Relaxed structures from a DFT study of the Nb adatom on Si-terminated C40 NbSi2(10-10)

They can include metastable forms and reference structures, such as a clean host or a free molecule. Learned potentials proposed many of the starting structures, and made any amorphous part.

A slab (Nb37Si90), relaxed in r2SCAN with the first 54 atoms held:
127
Lattice="14.3827 0 0 4.7942 13.1637 0 0 0 24" pbc="T T F"
Si 2.397 1.097 6.5
Si 7.191 1.097 6.5
Si 11.986 1.097 6.5
Si 7.191 7.679 6.5
Si 11.986 7.679 6.5
Si 16.78 7.679 6.5
Si 1.257 3.291 7.158
Si 6.052 3.291 7.158
Si 10.846 3.291 7.158
Si 3.537 5.485 7.158
Si 8.331 5.485 7.158
Si 13.125 5.485 7.158
Si 6.051 9.873 7.158
Si 10.846 9.873 7.158
Si 15.64 9.873 7.158
Si 8.331 12.067 7.158
Si 13.125 12.067 7.158
Si 17.92 12.067 7.158
Nb 4.794 1.097 7.816
Nb 9.588 1.097 7.816
Nb 14.383 1.097 7.816
Nb 4.794 7.679 7.816
Nb 9.589 7.679 7.816
Nb 14.383 7.679 7.816
Si 3.537 3.291 8.474
Si 8.331 3.291 8.474
Si 13.125 3.291 8.474
Si 6.051 5.485 8.474
Si 10.846 5.485 8.474
Si 15.64 5.485 8.474
Si 8.331 9.873 8.474
Si 13.125 9.873 8.474
Si 17.92 9.873 8.474
Si 6.051 12.067 8.474
Si 10.846 12.067 8.474
Si 15.64 12.067 8.474
Si 2.397 1.097 9.132
Si 7.191 1.097 9.132
Si 11.986 1.097 9.132
Si 7.191 7.679 9.132
Si 11.986 7.679 9.132
Si 16.78 7.679 9.132
Nb 1.199 3.291 9.892
Nb 5.993 3.291 9.892
Nb 10.787 3.291 9.892
Nb 3.596 5.485 9.892
Nb 8.39 5.485 9.892
Nb 13.184 5.485 9.892
Nb 5.993 9.873 9.892
Nb 10.787 9.873 9.892
Nb 15.581 9.873 9.892
Nb 8.39 12.067 9.892
Nb 13.184 12.067 9.892
Nb 17.978 12.067 9.892
Si 9.585 1.102 10.543
Si 9.595 7.675 10.546
Si 14.403 7.671 10.542
Si 4.789 1.098 10.554
Si 14.376 1.107 10.567
Si 4.799 7.675 10.6
Si 3.647 3.288 11.339
Si 8.446 3.3 11.332
Si 13.252 3.306 11.347
Si 5.943 5.464 11.348
Si 10.739 5.467 11.328
Si 15.535 5.464 11.339
Si 3.639 9.873 11.302
Si 8.464 9.875 11.328
Si 13.259 9.88 11.333
Si 10.731 12.046 11.34
Si 5.93 12.073 11.32
Si 15.518 12.05 11.306
Nb 7.181 1.097 11.936
Nb 11.977 1.116 11.941
Nb 7.195 7.678 11.947
Nb 11.977 7.676 11.938
Nb 2.384 1.094 11.964
Nb 16.789 7.67 11.962
Si 3.672 5.479 12.628
Si 8.458 5.489 12.623
Si 13.247 5.498 12.634
Si 5.942 9.873 12.595
Si 8.433 12.055 12.633
Si 13.234 12.07 12.631
Si 18.01 12.086 12.624
Si 15.548 9.859 12.74
Si 5.94 3.258 12.76
Si 10.756 3.303 12.752
Si 15.539 3.285 12.783
Si 10.772 9.868 12.762
Si 4.777 1.076 13.13
Si 9.563 1.145 13.089
Si 14.354 1.091 13.143
Si 9.588 7.699 13.108
Si 14.372 7.683 13.076
Si 4.795 7.652 13.323
Nb 3.559 3.232 14.039
Nb 8.379 3.262 14.045
Nb 6.041 5.484 14.033
Nb 10.812 5.568 14.022
Nb 15.601 5.588 14.031
Nb 17.977 9.896 14.034
Nb 10.819 12.124 14.043
Nb 15.567 12.168 13.977
Nb 13.181 3.281 14.052
Nb 8.339 9.835 14.056
Nb 13.255 9.827 14.07
Nb 5.973 12.057 14.055
Si 2.313 1.098 14.749
Si 7.135 1.139 14.691
Si 11.919 1.153 14.691
Si 7.149 7.632 14.679
Si 11.953 7.728 14.714
Si 16.848 7.721 14.781
Si 5.88 9.649 15.116
Si 3.676 5.543 15.18
Si 8.462 5.51 15.345
Si 13.221 5.574 15.319
Si 8.472 12.161 15.292
Si 13.282 12.114 15.373
Si 14.429 7.75 15.53
Si 17.788 12.101 15.513
Si 14.318 1.013 15.629
Si 4.778 1.146 15.607
Si 9.571 1.134 15.555
Si 9.579 7.672 15.585
Nb 15.742 10.108 15.672

A slab (Nb37Si90), relaxed in r2SCAN with the first 54 atoms held:
127
Lattice="14.3827 0 0 4.7942 13.1637 0 0 0 24" pbc="T T F"
Si 2.397 1.097 6.5
Si 7.191 1.097 6.5
Si 11.986 1.097 6.5
Si 7.191 7.679 6.5
Si 11.986 7.679 6.5
Si 16.78 7.679 6.5
Si 1.257 3.291 7.158
Si 6.052 3.291 7.158
Si 10.846 3.291 7.158
Si 3.537 5.485 7.158
Si 8.331 5.485 7.158
Si 13.125 5.485 7.158
Si 6.051 9.873 7.158
Si 10.846 9.873 7.158
Si 15.64 9.873 7.158
Si 8.331 12.067 7.158
Si 13.125 12.067 7.158
Si 17.92 12.067 7.158
Nb 4.794 1.097 7.816
Nb 9.588 1.097 7.816
Nb 14.383 1.097 7.816
Nb 4.794 7.679 7.816
Nb 9.589 7.679 7.816
Nb 14.383 7.679 7.816
Si 3.537 3.291 8.474
Si 8.331 3.291 8.474
Si 13.125 3.291 8.474
Si 6.051 5.485 8.474
Si 10.846 5.485 8.474
Si 15.64 5.485 8.474
Si 8.331 9.873 8.474
Si 13.125 9.873 8.474
Si 17.92 9.873 8.474
Si 6.051 12.067 8.474
Si 10.846 12.067 8.474
Si 15.64 12.067 8.474
Si 2.397 1.097 9.132
Si 7.191 1.097 9.132
Si 11.986 1.097 9.132
Si 7.191 7.679 9.132
Si 11.986 7.679 9.132
Si 16.78 7.679 9.132
Nb 1.199 3.291 9.892
Nb 5.993 3.291 9.892
Nb 10.787 3.291 9.892
Nb 3.596 5.485 9.892
Nb 8.39 5.485 9.892
Nb 13.184 5.485 9.892
Nb 5.993 9.873 9.892
Nb 10.787 9.873 9.892
Nb 15.581 9.873 9.892
Nb 8.39 12.067 9.892
Nb 13.184 12.067 9.892
Nb 17.978 12.067 9.892
Si 4.792 1.104 10.546
Si 9.586 1.102 10.542
Si 14.381 1.098 10.537
Si 4.801 7.677 10.555
Si 9.6 7.676 10.561
Si 14.386 7.673 10.575
Si 3.651 3.3 11.329
Si 8.455 3.302 11.329
Si 13.239 3.294 11.33
Si 5.946 5.472 11.324
Si 15.52 5.465 11.335
Si 3.662 9.873 11.335
Si 8.443 9.876 11.332
Si 13.251 9.885 11.324
Si 5.935 12.044 11.331
Si 10.726 12.073 11.313
Si 15.525 12.054 11.323
Si 10.741 5.459 11.357
Nb 2.39 1.095 11.927
Nb 7.177 1.12 11.948
Nb 11.978 1.086 11.922
Nb 7.191 7.674 11.957
Nb 11.998 7.675 11.951
Nb 16.76 7.681 11.966
Si 3.662 5.492 12.606
Si 8.455 5.496 12.637
Si 8.447 12.073 12.618
Si 13.232 12.11 12.582
Si 18.02 12.057 12.619
Si 15.524 3.264 12.728
Si 13.222 5.473 12.692
Si 10.763 9.877 12.66
Si 15.527 9.873 12.733
Si 5.945 3.305 12.752
Si 10.757 3.257 12.755
Si 5.937 9.868 12.757
Si 4.762 1.118 13.119
Si 9.571 1.107 13.113
Si 14.368 1.069 13.089
Si 4.783 7.692 13.124
Si 9.643 7.685 13.139
Si 14.33 7.698 13.198
Nb 8.369 3.249 14.018
Nb 13.18 3.176 14.011
Nb 3.568 3.278 14.028
Nb 15.647 5.492 14.02
Nb 6.005 5.57 14.024
Nb 17.953 9.834 14.039
Nb 13.15 10.031 14.046
Nb 5.991 12.133 14.02
Nb 10.802 12.125 14.029
Nb 15.575 12.128 14.007
Nb 10.774 5.481 14.094
Nb 8.425 9.871 14.076
Si 11.928 1.103 14.698
Si 2.304 1.163 14.671
Si 7.078 1.182 14.723
Si 7.196 7.714 14.742
Si 16.761 7.676 14.737
Nb 12.134 7.678 14.91
Si 10.779 9.816 15.234
Si 13.239 5.307 15.338
Si 3.661 5.546 15.31
Si 8.351 5.48 15.3
Si 17.998 12.117 15.306
Si 8.358 12.2 15.302
Si 13.247 12.303 15.292
Si 4.741 1.137 15.602
Si 14.34 1.09 15.567
Si 9.584 1.225 15.591
Si 9.608 7.598 15.603
Si 4.796 7.692 15.601
Si 14.523 7.375 15.702

A slab (Nb37Si90), relaxed in r2SCAN with the first 54 atoms held:
127
Lattice="14.3827 0 0 4.7942 13.1637 0 0 0 24" pbc="T T F"
Si 2.397 1.097 6.5
Si 7.191 1.097 6.5
Si 11.986 1.097 6.5
Si 7.191 7.679 6.5
Si 11.986 7.679 6.5
Si 16.78 7.679 6.5
Si 1.257 3.291 7.158
Si 6.052 3.291 7.158
Si 10.846 3.291 7.158
Si 3.537 5.485 7.158
Si 8.331 5.485 7.158
Si 13.125 5.485 7.158
Si 6.051 9.873 7.158
Si 10.846 9.873 7.158
Si 15.64 9.873 7.158
Si 8.331 12.067 7.158
Si 13.125 12.067 7.158
Si 17.92 12.067 7.158
Nb 4.794 1.097 7.816
Nb 9.588 1.097 7.816
Nb 14.383 1.097 7.816
Nb 4.794 7.679 7.816
Nb 9.589 7.679 7.816
Nb 14.383 7.679 7.816
Si 3.537 3.291 8.474
Si 8.331 3.291 8.474
Si 13.125 3.291 8.474
Si 6.051 5.485 8.474
Si 10.846 5.485 8.474
Si 15.64 5.485 8.474
Si 8.331 9.873 8.474
Si 13.125 9.873 8.474
Si 17.92 9.873 8.474
Si 6.051 12.067 8.474
Si 10.846 12.067 8.474
Si 15.64 12.067 8.474
Si 2.397 1.097 9.132
Si 7.191 1.097 9.132
Si 11.986 1.097 9.132
Si 7.191 7.679 9.132
Si 11.986 7.679 9.132
Si 16.78 7.679 9.132
Nb 1.199 3.291 9.892
Nb 5.993 3.291 9.892
Nb 10.787 3.291 9.892
Nb 3.596 5.485 9.892
Nb 8.39 5.485 9.892
Nb 13.184 5.485 9.892
Nb 5.993 9.873 9.892
Nb 10.787 9.873 9.892
Nb 15.581 9.873 9.892
Nb 8.39 12.067 9.892
Nb 13.184 12.067 9.892
Nb 17.978 12.067 9.892
Si 4.791 1.099 10.54
Si 9.596 1.095 10.543
Si 4.795 7.683 10.546
Si 9.588 7.682 10.549
Si 14.382 1.099 10.569
Si 14.381 7.681 10.551
Si 3.663 3.31 11.329
Si 8.463 3.296 11.316
Si 13.257 3.295 11.348
Si 5.94 5.482 11.319
Si 10.737 5.471 11.333
Si 15.525 5.467 11.34
Si 3.654 9.875 11.323
Si 8.448 9.883 11.339
Si 13.235 9.883 11.332
Si 5.93 12.044 11.345
Si 10.723 12.052 11.349
Si 15.52 12.052 11.328
Nb 2.391 1.101 11.92
Nb 7.189 1.107 11.912
Nb 7.193 7.679 11.944
Nb 11.979 7.688 11.937
Nb 16.763 7.689 11.937
Nb 11.979 1.099 11.96
Si 5.97 3.284 12.646
Si 3.649 5.524 12.596
Si 8.449 5.477 12.619
Si 13.238 5.488 12.62
Si 13.212 12.075 12.618
Si 18.015 12.058 12.629
Si 5.946 9.838 12.742
Si 8.4 12.079 12.657
Si 10.764 3.288 12.76
Si 15.565 3.283 12.787
Si 10.73 9.876 12.768
Si 15.524 9.873 12.751
Si 4.732 1.108 13.11
Si 9.569 1.114 13.106
Si 14.378 1.086 13.146
Si 4.778 7.67 13.116
Si 9.576 7.674 13.118
Si 14.356 7.687 13.12
Nb 5.988 5.497 14.044
Nb 10.809 5.546 14.018
Nb 15.603 5.548 14.031
Nb 8.362 9.82 14.028
Nb 17.954 9.812 14.016
Nb 13.161 9.851 14.035
Nb 15.544 12.138 14.014
Nb 8.349 3.269 14.07
Nb 13.2 3.256 14.06
Nb 3.726 3.402 14.05
Nb 5.941 12.066 14.064
Nb 10.77 12.16 14.067
Si 7.17 1.105 14.612
Si 11.93 1.119 14.723
Si 7.116 7.712 14.717
Si 11.933 7.716 14.69
Si 16.671 7.744 14.695
Nb 2.182 1.261 14.791
Si 8.302 12.108 15.244
Si 8.482 5.624 15.288
Si 13.216 5.554 15.302
Si 3.572 5.661 15.328
Si 17.882 12.035 15.321
Si 13.209 12.108 15.34
Si 6.029 3.214 15.396
Si 9.559 1.079 15.606
Si 4.698 1.181 15.58
Si 4.766 7.749 15.589
Si 14.341 7.707 15.604
Si 9.585 7.752 15.592
Si 14.21 0.93 15.688

A slab (Nb37Si90), relaxed in r2SCAN with the first 54 atoms held:
127
Lattice="14.3827 0 0 4.7942 13.1637 0 0 0 24" pbc="T T F"
Si 2.397 1.097 6.5
Si 7.191 1.097 6.5
Si 11.986 1.097 6.5
Si 7.191 7.679 6.5
Si 11.986 7.679 6.5
Si 16.78 7.679 6.5
Si 1.257 3.291 7.158
Si 6.052 3.291 7.158
Si 10.846 3.291 7.158
Si 3.537 5.485 7.158
Si 8.331 5.485 7.158
Si 13.125 5.485 7.158
Si 6.051 9.873 7.158
Si 10.846 9.873 7.158
Si 15.64 9.873 7.158
Si 8.331 12.067 7.158
Si 13.125 12.067 7.158
Si 17.92 12.067 7.158
Nb 4.794 1.097 7.816
Nb 9.588 1.097 7.816
Nb 14.383 1.097 7.816
Nb 4.794 7.679 7.816
Nb 9.589 7.679 7.816
Nb 14.383 7.679 7.816
Si 3.537 3.291 8.474
Si 8.331 3.291 8.474
Si 13.125 3.291 8.474
Si 6.051 5.485 8.474
Si 10.846 5.485 8.474
Si 15.64 5.485 8.474
Si 8.331 9.873 8.474
Si 13.125 9.873 8.474
Si 17.92 9.873 8.474
Si 6.051 12.067 8.474
Si 10.846 12.067 8.474
Si 15.64 12.067 8.474
Si 2.397 1.097 9.132
Si 7.191 1.097 9.132
Si 11.986 1.097 9.132
Si 7.191 7.679 9.132
Si 11.986 7.679 9.132
Si 16.78 7.679 9.132
Nb 1.199 3.291 9.892
Nb 5.993 3.291 9.892
Nb 10.787 3.291 9.892
Nb 3.596 5.485 9.892
Nb 8.39 5.485 9.892
Nb 13.184 5.485 9.892
Nb 5.993 9.873 9.892
Nb 10.787 9.873 9.892
Nb 15.581 9.873 9.892
Nb 8.39 12.067 9.892
Nb 13.184 12.067 9.892
Nb 17.978 12.067 9.892
Si 9.588 7.681 10.545
Si 14.379 7.681 10.546
Si 4.796 1.093 10.556
Si 9.602 1.095 10.555
Si 14.392 1.097 10.591
Si 4.792 7.683 10.55
Si 3.662 3.289 11.287
Si 8.461 3.296 11.331
Si 13.242 3.294 11.345
Si 5.933 5.468 11.328
Si 10.732 5.463 11.333
Si 15.515 5.478 11.317
Si 3.657 9.88 11.33
Si 8.446 9.879 11.339
Si 13.239 9.882 11.33
Si 5.948 12.047 11.349
Si 10.725 12.047 11.339
Si 15.534 12.055 11.326
Nb 7.189 1.093 11.94
Nb 7.18 7.672 11.941
Nb 11.969 7.685 11.933
Nb 16.766 7.693 11.945
Nb 2.394 1.111 11.974
Nb 11.99 1.094 11.982
Si 3.636 5.502 12.594
Si 8.445 5.486 12.615
Si 13.229 5.491 12.613
Si 8.414 12.069 12.646
Si 13.24 12.07 12.61
Si 18.051 12.069 12.641
Si 5.992 3.281 12.711
Si 15.552 3.295 12.724
Si 15.528 9.876 12.746
Si 10.754 3.283 12.77
Si 5.94 9.852 12.764
Si 10.728 9.865 12.751
Si 4.747 1.093 13.136
Si 9.575 1.105 13.123
Si 4.776 7.659 13.124
Si 9.567 7.674 13.111
Si 14.352 7.697 13.124
Si 14.442 1.108 13.212
Nb 3.64 3.346 13.95
Nb 8.382 3.266 14.036
Nb 5.991 5.524 14.019
Nb 10.799 5.548 14.022
Nb 15.567 5.529 14.044
Nb 8.367 9.819 14.031
Nb 17.95 9.805 14.021
Nb 13.157 9.852 14.035
Nb 10.816 12.116 14.034
Nb 15.575 12.13 14.017
Nb 13.208 3.286 14.072
Nb 5.981 12.084 14.059
Si 7.131 1.144 14.707
Si 7.134 7.693 14.702
Si 11.909 7.727 14.681
Si 16.695 7.699 14.695
Si 11.969 1.112 14.751
Nb 2.294 1.371 15.236
Si 8.351 12.12 15.249
Si 8.415 5.543 15.3
Si 13.182 5.582 15.298
Si 17.921 12.011 15.312
Si 13.216 12.138 15.304
Si 3.598 5.559 15.359
Si 4.826 1.003 15.593
Si 9.587 1.11 15.59
Si 4.777 7.712 15.604
Si 9.558 7.688 15.584
Si 14.337 7.721 15.602
Si 14.251 0.871 15.718
Si 1.974 3.859 15.947

A slab (Nb37Si90), relaxed in r2SCAN with the first 54 atoms held:
127
Lattice="14.3827 0 0 4.7942 13.1637 0 0 0 24" pbc="T T F"
Si 2.397 1.097 6.5
Si 7.191 1.097 6.5
Si 11.986 1.097 6.5
Si 7.191 7.679 6.5
Si 11.986 7.679 6.5
Si 16.78 7.679 6.5
Si 1.257 3.291 7.158
Si 6.052 3.291 7.158
Si 10.846 3.291 7.158
Si 3.537 5.485 7.158
Si 8.331 5.485 7.158
Si 13.125 5.485 7.158
Si 6.051 9.873 7.158
Si 10.846 9.873 7.158
Si 15.64 9.873 7.158
Si 8.331 12.067 7.158
Si 13.125 12.067 7.158
Si 17.92 12.067 7.158
Nb 4.794 1.097 7.816
Nb 9.588 1.097 7.816
Nb 14.383 1.097 7.816
Nb 4.794 7.679 7.816
Nb 9.589 7.679 7.816
Nb 14.383 7.679 7.816
Si 3.537 3.291 8.474
Si 8.331 3.291 8.474
Si 13.125 3.291 8.474
Si 6.051 5.485 8.474
Si 10.846 5.485 8.474
Si 15.64 5.485 8.474
Si 8.331 9.873 8.474
Si 13.125 9.873 8.474
Si 17.92 9.873 8.474
Si 6.051 12.067 8.474
Si 10.846 12.067 8.474
Si 15.64 12.067 8.474
Si 2.397 1.097 9.132
Si 7.191 1.097 9.132
Si 11.986 1.097 9.132
Si 7.191 7.679 9.132
Si 11.986 7.679 9.132
Si 16.78 7.679 9.132
Nb 1.199 3.291 9.892
Nb 5.993 3.291 9.892
Nb 10.787 3.291 9.892
Nb 3.596 5.485 9.892
Nb 8.39 5.485 9.892
Nb 13.184 5.485 9.892
Nb 5.993 9.873 9.892
Nb 10.787 9.873 9.892
Nb 15.581 9.873 9.892
Nb 8.39 12.067 9.892
Nb 13.184 12.067 9.892
Nb 17.978 12.067 9.892
Si 4.795 1.097 10.55
Si 4.791 7.687 10.549
Si 14.388 7.679 10.548
Si 9.592 1.099 10.551
Si 14.387 1.098 10.553
Si 9.591 7.678 10.559
Si 3.651 3.298 11.329
Si 8.448 3.303 11.337
Si 13.245 3.3 11.335
Si 5.935 5.488 11.267
Si 10.732 5.463 11.343
Si 15.528 5.462 11.338
Si 3.654 9.88 11.331
Si 8.447 9.873 11.331
Si 13.248 9.88 11.337
Si 5.941 12.048 11.332
Si 10.735 12.046 11.33
Si 15.529 12.05 11.334
Nb 7.184 1.094 11.942
Nb 11.98 7.675 11.936
Nb 2.392 1.097 11.954
Nb 11.974 1.103 11.951
Nb 7.184 7.685 11.985
Nb 16.767 7.676 11.951
Si 3.647 5.485 12.624
Si 8.454 5.484 12.633
Si 13.243 5.488 12.619
Si 8.45 12.065 12.614
Si 13.244 12.07 12.617
Si 18.036 12.076 12.614
Si 5.942 3.266 12.714
Si 5.958 9.877 12.75
Si 10.738 3.292 12.764
Si 15.546 3.28 12.759
Si 10.749 9.86 12.755
Si 15.537 9.867 12.765
Si 4.781 1.094 13.121
Si 9.566 1.114 13.124
Si 14.368 1.104 13.131
Si 4.778 7.705 13.088
Si 9.586 7.685 13.134
Si 14.367 7.68 13.12
Nb 3.607 3.274 14.047
Nb 13.174 3.27 14.038
Nb 6.01 5.534 13.96
Nb 15.61 5.525 14.029
Nb 13.171 9.849 14.04
Nb 8.384 9.851 14.042
Nb 6.017 12.128 14.019
Nb 10.807 12.124 14.024
Nb 15.595 12.143 14.022
Nb 8.367 3.278 14.052
Nb 10.789 5.546 14.058
Nb 3.593 9.843 14.053
Si 2.353 1.14 14.717
Si 7.161 1.117 14.685
Si 11.943 1.14 14.707
Si 11.943 7.716 14.685
Si 16.718 7.685 14.711
Si 7.188 7.71 14.833
Si 13.227 5.552 15.298
Si 8.425 12.125 15.298
Si 13.225 12.127 15.305
Si 18.019 12.142 15.285
Si 3.669 5.55 15.46
Si 4.802 1.091 15.592
Si 9.577 1.105 15.605
Si 14.378 1.101 15.615
Si 8.449 5.515 15.559
Si 9.621 7.696 15.613
Si 14.374 7.693 15.593
Si 4.684 7.971 15.603
Nb 6.037 6.053 16.452

A slab (Nb37Si90), relaxed in r2SCAN with the first 54 atoms held:
127
Lattice="14.3827 0 0 4.7942 13.1637 0 0 0 24" pbc="T T F"
Si 2.397 1.097 6.5
Si 7.191 1.097 6.5
Si 11.986 1.097 6.5
Si 7.191 7.679 6.5
Si 11.986 7.679 6.5
Si 16.78 7.679 6.5
Si 1.257 3.291 7.158
Si 6.052 3.291 7.158
Si 10.846 3.291 7.158
Si 3.537 5.485 7.158
Si 8.331 5.485 7.158
Si 13.125 5.485 7.158
Si 6.051 9.873 7.158
Si 10.846 9.873 7.158
Si 15.64 9.873 7.158
Si 8.331 12.067 7.158
Si 13.125 12.067 7.158
Si 17.92 12.067 7.158
Nb 4.794 1.097 7.816
Nb 9.588 1.097 7.816
Nb 14.383 1.097 7.816
Nb 4.794 7.679 7.816
Nb 9.589 7.679 7.816
Nb 14.383 7.679 7.816
Si 3.537 3.291 8.474
Si 8.331 3.291 8.474
Si 13.125 3.291 8.474
Si 6.051 5.485 8.474
Si 10.846 5.485 8.474
Si 15.64 5.485 8.474
Si 8.331 9.873 8.474
Si 13.125 9.873 8.474
Si 17.92 9.873 8.474
Si 6.051 12.067 8.474
Si 10.846 12.067 8.474
Si 15.64 12.067 8.474
Si 2.397 1.097 9.132
Si 7.191 1.097 9.132
Si 11.986 1.097 9.132
Si 7.191 7.679 9.132
Si 11.986 7.679 9.132
Si 16.78 7.679 9.132
Nb 1.199 3.291 9.892
Nb 5.993 3.291 9.892
Nb 10.787 3.291 9.892
Nb 3.596 5.485 9.892
Nb 8.39 5.485 9.892
Nb 13.184 5.485 9.892
Nb 5.993 9.873 9.892
Nb 10.787 9.873 9.892
Nb 15.581 9.873 9.892
Nb 8.39 12.067 9.892
Nb 13.184 12.067 9.892
Nb 17.978 12.067 9.892
Si 9.599 1.092 10.542
Si 9.58 7.685 10.542
Si 14.369 7.698 10.538
Si 4.781 1.091 10.602
Si 14.404 1.087 10.604
Si 4.794 7.686 10.55
Si 3.662 3.286 11.321
Si 8.46 3.29 11.316
Si 13.221 3.29 11.31
Si 5.941 5.494 11.305
Si 10.724 5.478 11.317
Si 15.524 5.52 11.281
Si 3.666 9.875 11.326
Si 8.443 9.881 11.331
Si 13.24 9.88 11.325
Si 10.734 12.041 11.342
Si 15.526 12.044 11.327
Si 5.956 12.049 11.375
Nb 7.206 1.091 11.919
Nb 7.184 7.685 11.946
Nb 11.98 7.681 11.925
Nb 16.773 7.682 11.941
Nb 11.977 1.085 11.979
Nb 2.389 1.109 12.072
Si 15.513 3.397 12.545
Si 5.968 3.298 12.611
Si 3.643 5.497 12.61
Si 8.434 5.47 12.616
Si 13.236 5.499 12.595
Si 13.228 12.059 12.614
Si 10.714 3.285 12.711
Si 10.734 9.838 12.742
Si 15.532 9.854 12.734
Si 18.018 12.033 12.654
Si 8.467 12.068 12.69
Si 5.945 9.885 12.786
Si 9.576 1.091 13.113
Si 9.579 7.65 13.103
Si 4.784 7.669 13.112
Si 14.36 7.68 13.107
Si 14.295 1.023 13.154
Si 4.891 1.096 13.245
Nb 13.081 3.296 14.014
Nb 6.013 5.494 14.03
Nb 10.802 5.54 14.001
Nb 15.59 5.541 14.014
Nb 3.572 9.798 14.017
Nb 8.366 9.774 14.017
Nb 13.166 9.829 14.028
Nb 10.848 12.052 14.035
Nb 15.552 12.096 14.004
Nb 3.697 3.325 14.056
Nb 8.365 3.25 14.058
Nb 5.999 12.183 14.107
Si 7.152 1.042 14.675
Si 7.121 7.676 14.723
Si 11.921 7.712 14.681
Si 16.67 7.734 14.697
Si 3.029 0.9 14.844
Si 11.941 1.056 14.765
Nb 1.097 2.44 14.889
Si 5.958 3.083 15.152
Si 13.217 5.546 15.272
Si 3.573 5.629 15.268
Si 8.476 5.582 15.287
Si 8.518 11.898 15.34
Si 13.238 12.076 15.331
Si 17.904 11.928 15.406
Si 9.585 1.056 15.581
Si 4.769 7.703 15.586
Si 9.582 7.721 15.581
Si 14.347 7.684 15.59
Si 14.121 0.695 15.992

A slab (Nb37Si90), relaxed in r2SCAN with the first 54 atoms held:
127
Lattice="14.3827 0 0 4.7942 13.1637 0 0 0 24" pbc="T T F"
Si 2.397 1.097 6.5
Si 7.191 1.097 6.5
Si 11.986 1.097 6.5
Si 7.191 7.679 6.5
Si 11.986 7.679 6.5
Si 16.78 7.679 6.5
Si 1.257 3.291 7.158
Si 6.052 3.291 7.158
Si 10.846 3.291 7.158
Si 3.537 5.485 7.158
Si 8.331 5.485 7.158
Si 13.125 5.485 7.158
Si 6.051 9.873 7.158
Si 10.846 9.873 7.158
Si 15.64 9.873 7.158
Si 8.331 12.067 7.158
Si 13.125 12.067 7.158
Si 17.92 12.067 7.158
Nb 4.794 1.097 7.816
Nb 9.588 1.097 7.816
Nb 14.383 1.097 7.816
Nb 4.794 7.679 7.816
Nb 9.589 7.679 7.816
Nb 14.383 7.679 7.816
Si 3.537 3.291 8.474
Si 8.331 3.291 8.474
Si 13.125 3.291 8.474
Si 6.051 5.485 8.474
Si 10.846 5.485 8.474
Si 15.64 5.485 8.474
Si 8.331 9.873 8.474
Si 13.125 9.873 8.474
Si 17.92 9.873 8.474
Si 6.051 12.067 8.474
Si 10.846 12.067 8.474
Si 15.64 12.067 8.474
Si 2.397 1.097 9.132
Si 7.191 1.097 9.132
Si 11.986 1.097 9.132
Si 7.191 7.679 9.132
Si 11.986 7.679 9.132
Si 16.78 7.679 9.132
Nb 1.199 3.291 9.892
Nb 5.993 3.291 9.892
Nb 10.787 3.291 9.892
Nb 3.596 5.485 9.892
Nb 8.39 5.485 9.892
Nb 13.184 5.485 9.892
Nb 5.993 9.873 9.892
Nb 10.787 9.873 9.892
Nb 15.581 9.873 9.892
Nb 8.39 12.067 9.892
Nb 13.184 12.067 9.892
Nb 17.978 12.067 9.892
Si 4.791 1.101 10.54
Si 9.584 1.106 10.547
Si 14.376 1.108 10.542
Si 9.603 7.671 10.549
Si 4.801 7.669 10.593
Si 14.399 7.671 10.561
Si 3.65 3.291 11.332
Si 8.444 3.303 11.336
Si 13.242 3.297 11.327
Si 10.731 5.469 11.332
Si 3.661 9.874 11.304
Si 8.468 9.866 11.32
Si 13.244 9.872 11.332
Si 10.735 12.045 11.328
Si 5.94 12.082 11.29
Si 15.524 12.071 11.316
Si 5.924 5.462 11.373
Si 15.533 5.453 11.351
Nb 2.398 1.075 11.933
Nb 7.19 1.094 11.926
Nb 11.97 1.112 11.948
Nb 7.182 7.68 11.949
Nb 16.789 7.675 11.947
Nb 11.987 7.671 11.955
Si 8.429 5.49 12.637
Si 13.235 5.49 12.632
Si 5.944 9.905 12.583
Si 15.55 9.879 12.629
Si 8.442 12.043 12.619
Si 13.237 12.065 12.625
Si 18.042 12.106 12.567
Si 15.551 3.239 12.729
Si 3.619 5.479 12.742
Si 5.95 3.266 12.761
Si 10.738 3.302 12.763
Si 10.764 9.863 12.75
Si 4.793 1.05 13.091
Si 9.56 1.104 13.114
Si 14.363 1.099 13.121
Si 9.587 7.701 13.111
Si 14.445 7.676 13.139
Si 4.823 7.738 13.252
Nb 3.581 3.141 14.005
Nb 13.168 3.246 14.016
Nb 8.37 3.252 14.041
Nb 10.788 5.584 14.031
Nb 6.015 12.081 14.015
Nb 10.799 12.116 14.015
Nb 15.593 12.104 14.037
Nb 15.545 5.44 14.079
Nb 5.971 5.508 14.069
Nb 8.35 9.837 14.065
Nb 13.252 9.852 14.091
Nb 18.011 10.041 14.065
Si 2.335 1.079 14.721
Si 7.105 1.142 14.674
Si 11.831 1.206 14.715
Si 7.171 7.625 14.679
Si 11.993 7.72 14.745
Nb 17.07 7.504 14.776
Si 5.916 9.668 15.111
Si 15.653 9.69 15.177
Si 18.007 12.361 15.223
Si 8.432 5.502 15.328
Si 13.144 5.47 15.304
Si 8.468 12.151 15.313
Si 13.155 12.176 15.317
Si 3.581 5.21 15.388
Si 4.775 1.118 15.577
Si 9.523 1.127 15.604
Si 14.384 1.247 15.597
Si 14.495 7.539 15.594
Si 9.573 7.664 15.591
